Relaxed surfaces of Hf8N5 (P-4m2)

Miller indices refer to the conventional cell with roughly a = 4.5 Å, c = 9.2 Å. A slab's termination, or an adsorbate's site, needn't be the most stable one. Unless it was free, the lattice is the bulk crystal's, which may come from another functional.

A (001) slab (8 Hf and 5 N atoms), relaxed in RPBE with the first 7 atoms held:
13
Lattice="4.5524 0 0 0 4.5524 0 0 0 22.0768" pbc="T T F"
N 0 0 6.214
N 2.276 2.276 6.25
Hf 2.276 0 6.387
Hf 0 2.276 6.491
Hf 0 0 8.621
N 0 2.276 8.634
Hf 2.276 2.276 8.721
Hf 0 2.276 10.917
N 2.276 2.276 10.951
Hf 2.276 0 11.057
Hf 2.276 2.276 13.135
Hf 0 0 13.241
N 2.276 0 13.469

A (001) slab (8 Hf and 5 N atoms), relaxed in RPBE with the first 6 atoms held:
13
Lattice="4.5524 0 0 0 4.5524 0 0 0 22.0768" pbc="T T F"
N 2.276 0 6.105
Hf 0 0 6.326
Hf 2.276 2.276 6.433
Hf 2.276 0 8.504
N 2.276 2.276 8.603
Hf 0 2.276 8.702
Hf 2.276 2.276 10.844
Hf 0 0 10.953
N 0 2.276 10.974
Hf 0 2.276 13.1
Hf 2.276 0 13.193
N 2.276 2.276 13.329
N 0 0 13.366

A (001) slab with O added as an adsorbate (16 Hf, 10 N and 1 O atoms), relaxed in RPBE with the first 14 atoms held:
27
Lattice="4.5524 4.5524 0 -4.5524 4.5524 0 0 0 22.0768" pbc="T T F"
N 0 0 6.214
N 0 4.552 6.214
N -2.276 2.276 6.25
N 2.276 2.276 6.25
Hf -2.276 4.552 6.387
Hf 2.276 4.552 6.387
Hf 0 2.276 6.491
Hf 0 6.829 6.491
Hf 0 0 8.621
N 0 2.276 8.634
Hf 0 4.552 8.621
N 0 6.829 8.634
Hf -2.276 2.276 8.721
Hf 2.276 2.276 8.721
Hf 0 2.276 10.886
Hf 0 6.829 10.899
N -2.268 2.276 10.964
N 2.268 2.276 10.964
Hf -2.276 4.552 11.026
Hf 2.276 4.552 11.026
Hf -2.264 6.829 13.128
Hf 2.264 6.829 13.128
Hf 0 0.032 13.215
Hf 0 4.52 13.215
N -2.276 4.552 13.44
N 2.276 4.552 13.44
O 0 2.276 13.502

A (001) slab with O added as an adsorbate (16 Hf, 10 N and 1 O atoms), relaxed in RPBE with the first 14 atoms held:
27
Lattice="4.5524 4.5524 0 -4.5524 4.5524 0 0 0 22.0768" pbc="T T F"
N 0 0 6.214
N 0 4.552 6.214
N -2.276 2.276 6.25
N 2.276 2.276 6.25
Hf -2.276 4.552 6.387
Hf 2.276 4.552 6.387
Hf 0 2.276 6.491
Hf 0 6.829 6.491
Hf 0 0 8.621
N 0 2.276 8.634
Hf 0 4.552 8.621
N 0 6.829 8.634
Hf -2.276 2.276 8.721
Hf 2.276 2.276 8.721
Hf 0.01 2.276 10.809
Hf -0.029 6.829 10.927
N -2.233 2.276 11.004
N 2.2 2.276 11.024
Hf 2.298 4.543 11.094
Hf -2.255 4.561 11.094
Hf -1.966 2.276 13.121
Hf 2.027 2.276 13.259
N -2.362 4.5 13.391
N 2.191 4.605 13.391
Hf -0.011 5.039 13.504
Hf -0.011 8.618 13.504
O -0.783 6.829 14.435

A (001) slab with H added as an adsorbate (1 H, 16 Hf and 10 N atoms), relaxed in RPBE with the first 14 atoms held:
27
Lattice="4.5524 4.5524 0 -4.5524 4.5524 0 0 0 22.0768" pbc="T T F"
N 0 0 6.214
N 0 4.552 6.214
N -2.276 2.276 6.25
N 2.276 2.276 6.25
Hf -2.276 4.552 6.387
Hf 2.276 4.552 6.387
Hf 0 2.276 6.491
Hf 0 6.829 6.491
Hf 0 0 8.621
N 0 2.276 8.634
Hf 0 4.552 8.621
N 0 6.829 8.634
Hf -2.276 2.276 8.721
Hf 2.276 2.276 8.721
Hf -0.001 2.306 10.831
Hf -0.014 6.81 10.938
N -2.237 2.274 10.995
N 2.222 2.275 10.997
Hf 2.307 4.547 11.08
Hf -2.293 4.554 11.08
Hf -2.015 2.269 13.151
Hf 2.064 2.27 13.173
N -2.299 4.523 13.433
N 2.275 4.57 13.433
Hf 0.004 4.885 13.37
Hf 0.003 8.737 13.391
H -0.732 6.823 14.251

A (001) slab with H added as an adsorbate (1 H, 16 Hf and 10 N atoms), relaxed in RPBE with the first 14 atoms held:
27
Lattice="4.5524 4.5524 0 -4.5524 4.5524 0 0 0 22.0768" pbc="T T F"
N 0 0 6.214
N 0 4.552 6.214
N -2.276 2.276 6.25
N 2.276 2.276 6.25
Hf -2.276 4.552 6.387
Hf 2.276 4.552 6.387
Hf 0 2.276 6.491
Hf 0 6.829 6.491
Hf 0 0 8.621
N 0 2.276 8.634
Hf 0 4.552 8.621
N 0 6.829 8.634
Hf -2.276 2.276 8.721
Hf 2.276 2.276 8.721
Hf 0 2.276 10.926
N -2.267 6.829 10.948
Hf 0 6.829 10.895
N 2.267 6.829 10.948
Hf -2.276 4.552 11.045
Hf 2.276 4.552 11.045
Hf -2.213 6.829 13.119
Hf 2.213 6.829 13.119
Hf 0 0.017 13.196
H 0 2.276 13.197
Hf 0 4.536 13.196
N -2.276 4.552 13.457
N 2.276 4.552 13.457

A (001) slab with H added as an adsorbate (1 H, 16 Hf and 10 N atoms), relaxed in RPBE with the first 12 atoms held:
27
Lattice="4.5524 4.5524 0 -4.5524 4.5524 0 0 0 22.0768" pbc="T T F"
N -2.276 4.552 6.105
N 2.276 4.552 6.105
Hf 0 0 6.326
Hf 0 4.552 6.326
Hf -2.276 2.276 6.433
Hf 2.276 2.276 6.433
Hf -2.276 4.552 8.504
Hf 2.276 4.552 8.504
N -2.276 2.276 8.603
N 2.276 2.276 8.603
Hf 0 2.276 8.702
Hf 0 6.829 8.702
Hf -2.276 2.278 10.839
Hf -2.276 6.827 10.839
Hf 0.028 4.552 10.931
Hf 4.524 4.552 10.931
N 0 2.276 10.996
N 0 6.829 10.996
Hf 0 2.277 13.111
Hf 0 6.828 13.111
Hf 2.277 4.553 13.181
N 2.276 2.283 13.289
N 0.006 4.552 13.302
N 4.546 4.552 13.303
N 2.276 6.822 13.289
Hf -2.277 4.552 13.478
H -2.276 4.554 15.372

A (001) slab (16 Hf and 10 N atoms), relaxed in RPBE with the first 14 atoms held:
26
Lattice="4.5524 4.5524 0 -4.5524 4.5524 0 0 0 22.0768" pbc="T T F"
N 0 0 6.214
N 0 4.552 6.214
N -2.276 2.276 6.25
N 2.276 2.276 6.25
Hf -2.276 4.552 6.387
Hf 2.276 4.552 6.387
Hf 0 2.276 6.491
Hf 0 6.829 6.491
Hf 0 0 8.621
N 0 2.276 8.634
Hf 0 4.552 8.621
N 0 6.829 8.634
Hf -2.276 2.276 8.721
Hf 2.276 2.276 8.721
Hf 0.001 2.274 10.914
Hf 0 6.824 10.919
N -2.276 6.825 10.955
N 2.277 6.825 10.955
Hf -2.276 4.549 11.058
Hf 2.277 4.549 11.058
Hf -2.277 6.824 13.138
Hf 2.278 6.824 13.137
Hf 0 4.55 13.238
Hf 0 9.098 13.241
N -2.278 4.546 13.468
N 2.279 4.548 13.468
